Relaxed surfaces of LuB2 (P6/mmm)

Miller indices refer to the conventional cell with roughly a = 3.2 Å, c = 3.7 Å. A slab's termination, or an adsorbate's site, needn't be the most stable one. Unless it was free, the lattice is the bulk crystal's, which may come from another functional.

A (21-31) slab (22 B and 11 Lu atoms), relaxed in r2SCAN:
33
Lattice="4.9043 0 0 -0.4135 6.6892 0 0 0 25.7422" pbc="T T F"
Lu 2.825 2.203 7.754
B 2.045 6.187 7.993
B 2.872 4.847 8.136
Lu 0.52 4.393 8.668
B 0.407 1.864 8.757
B 1.407 0.398 8.964
B 3.067 4.003 9.67
Lu 3.498 6.649 9.846
B 4.172 2.508 9.985
B 0.993 6.198 10.686
Lu 1.728 2.145 10.842
B 2.035 4.742 11.023
B 4.167 1.749 11.701
Lu 4.493 4.35 11.845
B 0.327 0.257 12.023
B 2.04 3.96 12.698
Lu 2.364 6.558 12.871
B 3.101 2.466 13.044
B -0.09 6.169 13.719
Lu 0.648 2.076 13.897
B 0.974 4.677 14.042
B 3.106 1.684 14.719
Lu 3.413 4.282 14.9
B 4.148 0.228 15.056
B 0.969 3.918 15.757
Lu 1.229 6.466 15.897
B 2.074 2.423 16.072
B 3.733 6.028 16.778
B -0.171 4.562 16.985
Lu 4.62 2.033 17.074
B 2.269 1.579 17.607
B 3.096 0.24 17.749
Lu 2.316 4.223 17.988

A (21-33) slab (26 B and 13 Lu atoms), relaxed in r2SCAN:
39
Lattice="4.9043 0 0 -1.0636 8.479 0 0 0 25.129" pbc="T T F"
Lu 2.85 5.906 7.739
B 0.336 6.753 7.897
B 0.31 5.132 8.116
Lu 2.771 0.38 8.447
B 0.293 1.192 8.671
B -0.746 7.952 8.701
B 4.165 4.202 9.224
Lu 1.672 3.278 9.261
B 4.173 2.345 9.493
B 3.07 7.155 10.02
Lu 0.671 6.261 10.25
B 3.093 5.296 10.276
B 3.084 1.609 10.824
Lu 0.658 0.69 11.015
B 2.033 8.271 11.079
B 2.026 4.532 11.599
Lu -0.426 3.628 11.735
B 2.031 2.711 11.875
B 0.977 7.519 12.429
Lu 3.427 6.582 12.564
B 0.974 5.644 12.7
B 0.983 1.973 13.254
Lu 3.439 1.056 13.394
B 0.987 0.152 13.53
B -0.082 4.893 14.05
Lu 2.356 3.995 14.114
B -0.07 3.075 14.305
Lu 1.279 6.902 14.879
B 3.762 7.868 14.853
B 3.785 6.009 15.109
B 3.745 2.339 15.635
B 3.753 0.482 15.904
Lu 1.341 1.406 15.868
B 2.696 5.212 16.428
B 2.72 3.492 16.458
Lu 0.242 4.304 16.682
B 1.641 8.031 17.012
B 1.614 6.411 17.232
Lu -0.9 7.257 17.39

A (21-32) slab (48 B and 24 Lu atoms), relaxed in r2SCAN:
72
Lattice="4.9043 0 0 -1.3001 14.8224 0 0 0 26.248" pbc="T T F"
Lu 4.766 0.066 7.663
B 0.998 5.135 8.244
B 0.042 12.713 8.203
Lu 3.359 4.445 8.376
B 1.055 14.036 8.353
B 1.878 6.385 8.509
Lu 2.487 11.896 8.473
B 4.611 2.277 8.972
B 3.888 9.809 9.103
B 0.77 3.732 9.159
B 0.016 11.205 9.16
Lu 1.428 8.965 9.305
Lu 2.151 1.579 9.39
B 2.867 6.861 9.768
B 2.219 14.188 9.794
B 4.602 0.889 10.092
B 3.887 8.376 10.084
Lu 0.356 6.14 10.398
Lu -0.276 13.513 10.447
B 1.845 3.888 10.664
B 1.158 11.296 10.707
B 2.885 5.373 10.952
B 2.201 12.797 11.001
Lu 4.266 3.196 11.271
Lu 3.574 10.629 11.357
B 0.757 0.981 11.6
B 0.121 8.416 11.585
B 1.823 2.483 11.878
B 1.137 9.895 11.889
Lu 3.177 0.274 12.219
Lu 2.554 7.698 12.176
B 3.952 5.483 12.49
B 3.263 12.908 12.539
B 0.108 6.996 12.814
B -0.575 14.404 12.844
Lu 1.494 4.791 13.096
Lu 0.81 12.186 13.152
B 2.879 2.572 13.404
B 2.196 9.98 13.434
B 3.946 4.068 13.709
B 3.257 11.493 13.758
Lu 0.427 1.88 14.029
Lu -0.25 9.279 14.072
B 1.167 7.081 14.359
B 0.481 14.494 14.37
B 2.847 1.173 14.648
B 2.183 8.56 14.663
Lu 3.635 6.347 14.891
Lu 2.943 13.78 14.977
B 0.103 4.18 15.247
B -0.581 11.603 15.296
B 1.146 5.68 15.541
B 0.459 13.088 15.584
Lu 2.58 3.463 15.801
Lu 1.948 10.836 15.85
B 3.907 1.265 16.156
B 3.321 8.601 16.164
B 0.085 2.788 16.454
B -0.563 10.115 16.48
Lu 1.454 0.575 16.858
Lu 0.876 8.011 16.943
B 2.288 5.771 17.088
B 3.321 7.167 17.145
B 1.534 13.245 17.089
B 2.597 14.699 17.276
B 0.427 10.591 17.739
Lu -0.183 5.08 17.775
B 1.249 2.94 17.895
Lu -1.055 12.531 17.872
B 2.262 4.264 18.045
B 1.306 11.841 18.004
Lu 3.743 2.088 18.585

A (11-22) slab (40 B and 20 Lu atoms), relaxed in r2SCAN:
60
Lattice="4.9043 0 0 0 11.1886 0 0 0 27.3926" pbc="T T F"
Lu 0.087 0 7.631
B 2.485 0.824 7.892
B 2.485 10.364 7.892
Lu 3.838 2.835 8.725
Lu 3.838 8.354 8.725
B 1.385 1.897 8.853
B 1.385 9.292 8.853
B 1.367 3.611 9.067
B 1.367 7.577 9.067
Lu 2.747 5.594 9.96
Lu 2.79 0 10.148
B 0.286 0.935 10.051
B 0.347 4.64 10.051
B 0.347 6.549 10.051
B 0.286 10.254 10.051
B 4.162 1.886 11.256
Lu 1.724 2.783 11.315
B 4.154 3.733 11.262
B 4.154 7.455 11.262
Lu 1.724 8.406 11.315
B 4.162 9.303 11.256
Lu 0.639 5.594 12.443
Lu 0.645 0 12.475
B 3.109 0.94 12.496
B 3.09 4.677 12.461
B 3.09 6.512 12.461
B 3.109 10.248 12.496
B 2.039 1.873 13.696
Lu 4.491 2.819 13.696
B 2.039 3.746 13.696
B 2.039 7.443 13.696
Lu 4.491 8.37 13.696
B 2.039 9.315 13.696
Lu 3.433 0 14.918
B 0.968 0.94 14.896
B 0.988 4.677 14.932
Lu 3.438 5.594 14.95
B 0.988 6.512 14.932
B 0.968 10.248 14.896
B 4.82 1.886 16.137
Lu 2.353 2.783 16.078
B 4.828 3.733 16.131
B 4.828 7.455 16.131
Lu 2.353 8.406 16.078
B 4.82 9.303 16.137
Lu 1.288 0 17.245
B 3.791 0.935 17.342
B 3.731 4.64 17.342
B 3.731 6.549 17.342
B 3.791 10.254 17.342
Lu 1.33 5.594 17.433
B 2.71 3.611 18.326
B 2.71 7.577 18.326
B 2.692 1.897 18.539
B 2.692 9.292 18.539
Lu 0.24 2.835 18.667
Lu 0.24 8.354 18.667
B 1.592 0.824 19.501
B 1.592 10.364 19.501
Lu 3.99 0 19.762

A (30-32) slab (52 B and 26 Lu atoms), relaxed in r2SCAN:
78
Lattice="3.2299 0 0 0 24.8095 0 0 0 26.0584" pbc="T T F"
Lu 0 24.67 7.636
B 1.615 9.983 7.844
B 1.615 22.816 7.97
Lu 1.615 7.537 8.166
B 0 9.814 8.218
Lu 1.615 20.255 8.463
B 0 5.717 8.603
B 0 22.339 8.614
B 0 18.349 8.832
Lu 0 3.215 9.146
B 1.615 5.263 9.244
Lu 0 15.811 9.273
B 1.615 1.122 9.359
B 1.615 17.869 9.445
B 1.615 13.886 9.56
B 0 9.022 9.948
Lu 1.615 11.337 9.923
B 0 0.765 10.134
B 0 13.378 10.127
B 0 21.443 10.25
Lu 1.615 23.528 10.267
B 1.615 8.646 10.741
B 1.615 4.411 10.868
Lu 0 6.569 10.864
B 1.615 16.943 11.09
Lu 0 19.03 11.138
B 1.615 21.051 11.073
B 0 4.036 11.691
B 0 12.358 11.711
Lu 1.615 2.009 11.753
Lu 1.615 14.505 11.885
B 0 16.541 11.898
B 0 24.767 11.852
Lu 0 9.88 12.44
B 1.615 7.806 12.457
B 1.615 11.936 12.507
Lu 0 22.293 12.732
B 1.615 24.374 12.683
B 1.615 20.218 12.767
Lu 1.615 5.32 13.326
B 0 7.395 13.292
B 0 3.239 13.376
B 0 15.677 13.551
Lu 1.615 17.733 13.618
B 0 19.807 13.601
B 1.615 2.846 14.206
B 1.615 11.072 14.161
Lu 0 13.108 14.173
Lu 0 0.795 14.305
B 1.615 15.255 14.347
B 1.615 23.577 14.368
Lu 1.615 8.583 14.92
B 0 6.562 14.985
B 0 10.67 14.968
Lu 1.615 21.045 15.195
B 0 23.202 15.19
B 0 18.967 15.318
Lu 0 4.085 15.792
B 1.615 6.17 15.808
B 1.615 2.038 15.925
B 1.615 14.235 15.931
Lu 0 16.276 16.136
B 1.615 18.591 16.11
B 0 13.727 16.498
B 0 9.744 16.614
B 0 1.681 16.7
Lu 1.615 11.802 16.786
B 0 22.35 16.815
Lu 1.615 24.398 16.912
B 1.615 9.264 17.227
B 1.615 5.274 17.444
B 1.615 21.896 17.456
Lu 0 7.358 17.595
B 1.615 17.799 17.84
Lu 0 20.076 17.893
B 0 4.797 18.089
B 0 17.63 18.214
Lu 1.615 2.943 18.422

A (22-41) slab (56 B and 28 Lu atoms), relaxed in r2SCAN:
84
Lattice="8.0569 0 0 -3.8844 10.4927 0 0 0 26.2833" pbc="T T F"
Lu 0.027 0.008 7.633
B 0.901 2.411 8.194
B -1.608 9.266 8.192
Lu 3.399 1.252 8.282
B 0.418 3.924 8.325
Lu 1.49 6.529 8.332
B -0.998 7.801 8.342
B 5.834 0.109 8.932
B 2.551 8.964 8.93
Lu 6.632 2.529 9.09
B 4.293 3.72 9.054
B 3.729 5.213 9.054
Lu 4.745 7.654 9.091
B -0.198 4.929 9.53
B -0.831 6.634 9.538
B 1.033 1.365 9.607
B -2.204 10.124 9.61
Lu 0.216 9.059 9.989
Lu 2.068 3.717 10.051
B 5.062 0.881 10.372
B 4.403 2.603 10.384
B 3.092 6.135 10.394
B 2.47 7.875 10.385
Lu 5.514 5.026 10.773
Lu 3.557 10.261 10.811
B 0.384 2.135 11.187
B -0.257 3.863 11.177
B -1.549 7.407 11.159
B -2.184 9.121 11.172
Lu 0.782 6.261 11.535
Lu 2.736 1.006 11.555
B 3.763 3.396 11.989
B 3.126 5.118 11.992
B 1.828 8.634 11.977
B 1.184 10.378 11.976
Lu 6.107 2.264 12.336
Lu 4.176 7.507 12.342
B 0.389 1.141 12.746
B -0.907 4.64 12.735
B -1.549 6.383 12.732
B -2.843 9.879 12.742
Lu 1.432 3.518 13.145
Lu -0.497 8.759 13.138
B 4.431 0.643 13.537
B 3.778 2.398 13.542
B 1.842 7.637 13.549
B 2.484 5.894 13.552
Lu 4.816 4.77 13.941
Lu 2.885 10.013 13.947
B -0.248 1.899 14.307
B -0.892 3.643 14.306
B -2.191 7.159 14.292
B -2.828 8.881 14.294
Lu 2.083 0.778 14.728
Lu 0.154 6.016 14.748
B 3.119 3.156 15.111
B 2.485 4.87 15.124
B 1.192 8.414 15.106
B 0.552 10.142 15.097
Lu 5.435 2.016 15.472
Lu 3.478 7.251 15.51
B -0.242 0.904 15.912
B -1.534 4.402 15.899
B -2.156 6.142 15.889
B -3.467 9.674 15.899
Lu -1.132 8.56 16.232
Lu 0.719 3.218 16.294
B 3.787 0.419 16.676
B 3.14 2.153 16.673
B 1.767 5.643 16.746
B 1.134 7.348 16.754
Lu 4.247 4.623 17.192
B 5.264 7.064 17.229
B 4.699 8.557 17.23
Lu 2.36 9.748 17.193
B 7.043 1.675 17.352
B 6.442 3.313 17.353
B 1.934 4.476 17.942
Lu 1.42 0.532 18.001
Lu -0.554 5.748 17.951
B 0.517 8.353 17.958
B 2.543 3.011 18.091
B 0.034 9.866 18.089
Lu 4.793 1.776 18.65

A (10-13) slab (20 B and 10 Lu atoms), relaxed in r2SCAN:
30
Lattice="3.2299 0 0 1.6149 9.1672 0 0 0 25.7502" pbc="T T F"
Lu 1.615 4.199 7.811
B 3.23 8.667 7.806
B 1.615 8.137 8.019
Lu 3.23 1.446 8.813
B 1.615 6.461 8.811
B 3.23 5.643 9.136
B 3.23 3.91 9.833
B 1.615 3.056 10.194
Lu 3.23 8.075 10.151
B 1.615 1.373 10.951
Lu 1.615 5.513 11.167
B 3.23 0.536 11.36
B 1.615 7.974 12.147
Lu 3.23 2.965 12.287
B 3.23 7.119 12.522
B 3.23 5.431 13.228
Lu 1.615 0.418 13.463
B 1.615 4.576 13.603
B 1.615 2.847 14.391
Lu 1.615 7.037 14.584
B 3.23 2.009 14.8
B 3.23 0.327 15.556
Lu 3.23 4.475 15.599
B 3.23 8.639 15.917
B 3.23 6.907 16.614
Lu 1.615 1.936 16.937
B 1.615 6.088 16.939
B 1.615 4.413 17.731
B 3.23 3.882 17.944
Lu 1.615 8.35 17.94

A (10-14) slab (48 B and 24 Lu atoms), relaxed in r2SCAN:
72
Lattice="6.4598 0 0 0 11.7816 0 0 0 25.7545" pbc="T T F"
Lu 0 0.284 7.714
B 1.618 4.59 8.056
B 4.842 4.59 8.056
B 0 4.029 8.225
B 3.23 4.028 8.242
Lu 1.605 9.205 8.495
Lu 4.855 9.205 8.495
B 0 2.326 8.898
B 3.23 2.272 8.863
B 1.636 1.44 9.154
B 4.824 1.44 9.154
Lu 0 6.408 9.259
Lu 3.23 6.409 9.258
B 1.624 11.486 9.656
B 4.836 11.486 9.656
B 0 10.61 9.921
B 3.23 10.587 9.935
Lu 1.611 3.778 10.332
Lu 4.848 3.778 10.332
B 0 8.794 10.476
B 3.23 8.806 10.506
B 1.618 7.911 10.772
B 4.842 7.911 10.772
Lu 3.23 1.141 11.134
Lu 0 1.151 11.15
B 1.613 6.169 11.381
B 4.847 6.169 11.381
B 0 5.298 11.687
B 3.23 5.295 11.696
Lu 1.613 10.263 11.964
Lu 4.847 10.263 11.964
B 0 3.505 12.317
B 3.23 3.502 12.304
B 1.616 2.617 12.604
B 4.844 2.617 12.604
Lu 0 7.626 12.875
Lu 3.23 7.624 12.879
B 1.614 0.851 13.151
B 4.846 0.851 13.151
B 3.23 11.745 13.438
B 0 11.748 13.451
Lu 1.617 4.987 13.79
Lu 4.843 4.987 13.79
B 0 9.954 14.058
B 3.23 9.951 14.067
B 1.617 9.081 14.374
B 4.842 9.081 14.374
Lu 0 2.327 14.62
Lu 3.23 2.318 14.604
B 1.612 7.338 14.982
B 4.848 7.338 14.982
B 0 6.444 15.248
B 3.23 6.456 15.278
Lu 1.618 11.472 15.422
Lu 4.841 11.472 15.422
B 3.23 4.639 15.833
B 0 4.663 15.82
B 1.606 3.764 16.099
B 4.853 3.764 16.099
Lu 0 8.84 16.496
Lu 3.23 8.841 16.495
B 1.594 2.028 16.601
B 4.866 2.028 16.601
B 3.23 1.142 16.856
B 0 1.196 16.892
Lu 1.625 6.044 17.26
Lu 4.834 6.044 17.26
B 0 11.222 17.512
B 3.23 11.221 17.53
B 1.612 10.66 17.699
B 4.848 10.66 17.699
Lu 3.23 3.184 18.041

A (20-23) slab (48 B and 24 Lu atoms), relaxed in r2SCAN:
72
Lattice="3.2299 0 0 0 22.3515 0 0 0 26.3244" pbc="T T F"
Lu 0 0.223 7.634
B 0 2.678 8.067
B 1.615 13.574 8.07
B 0 13.106 8.433
B 1.615 2.004 8.453
Lu 1.615 4.6 8.465
Lu 0 15.687 8.504
B 0 18.212 8.943
B 1.615 7.152 8.954
B 0 6.487 9.342
Lu 0 9.101 9.304
B 1.615 17.578 9.304
Lu 1.615 20.183 9.331
B 1.615 0.49 9.621
B 0 11.649 9.701
B 1.615 10.982 10.233
B 0 22.141 10.204
Lu 0 2.44 10.458
B 0 5.026 10.547
Lu 1.615 13.578 10.462
B 1.615 16.153 10.533
B 1.615 4.36 11.157
B 0 15.499 11.155
Lu 0 18.14 11.345
Lu 1.615 6.992 11.354
B 1.615 9.578 11.435
B 0 20.759 11.42
B 1.615 20.079 12.04
B 0 8.901 12.05
Lu 1.615 0.336 12.238
Lu 0 11.498 12.249
B 1.615 2.95 12.409
B 0 14.117 12.408
B 0 2.258 13.025
B 1.615 13.429 13.031
Lu 0 4.878 13.153
Lu 1.615 16.047 13.171
B 0 7.497 13.293
B 1.615 18.668 13.299
B 1.615 6.809 13.917
B 0 17.976 13.915
Lu 1.615 9.428 14.076
Lu 0 20.59 14.086
B 0 0.847 14.284
B 1.615 12.024 14.274
B 1.615 0.166 14.904
B 0 11.348 14.889
Lu 1.615 2.786 14.979
Lu 0 13.934 14.971
B 1.615 5.426 15.17
B 0 16.566 15.168
B 0 4.773 15.792
B 1.615 15.899 15.778
Lu 0 7.348 15.863
Lu 1.615 18.486 15.867
B 0 9.943 16.092
B 1.615 21.137 16.12
B 1.615 9.277 16.623
B 0 20.436 16.703
Lu 0 0.742 16.994
B 0 3.348 17.021
Lu 1.615 11.824 17.021
B 1.615 14.438 16.982
B 1.615 2.713 17.381
B 0 13.774 17.371
Lu 1.615 5.238 17.821
B 1.615 7.819 17.892
Lu 0 16.326 17.859
B 0 18.921 17.872
B 0 7.351 18.254
B 1.615 18.248 18.257
Lu 1.615 20.703 18.69

A (21-32) slab (24 B and 12 Lu atoms), relaxed in r2SCAN with the first 14 atoms held:
36
Lattice="4.9043 0 0 -0.6501 7.4112 0 0 0 25.9422" pbc="T T F"
Lu 3.191 0.28 10.984
B 3.929 5.486 11.289
B 0.088 6.987 11.595
Lu 1.477 4.783 11.901
B 2.866 2.578 12.207
B 3.929 4.079 12.512
Lu 0.413 1.874 12.818
B 1.152 7.081 13.124
B 2.866 1.17 13.43
Lu 3.604 6.377 13.736
B 0.088 4.172 14.041
B 1.152 5.673 14.347
Lu 2.541 3.468 14.653
B 3.929 1.264 14.959
B -0.101 2.23 7.959
Lu 2.247 1.552 8.107
B 0.785 3.479 8.212
B 2.841 6.833 8.764
B 4.578 0.807 8.853
Lu 0.39 6.018 8.974
B 1.793 3.925 9.476
B 2.836 5.429 9.784
Lu 4.191 3.204 10.107
B 0.77 0.961 10.387
B 1.806 2.453 10.676
B 0.072 2.757 15.269
Lu 1.513 0.538 15.512
B 2.207 5.748 15.864
B 3.276 7.283 16.168
Lu -0.235 5.051 16.548
B 1.198 2.857 16.788
B 2.211 4.327 16.964
Lu 3.624 2.189 17.522
B 0.174 0.029 17.602
B 1.186 1.354 17.764
Lu 2.037 6.58 18.282
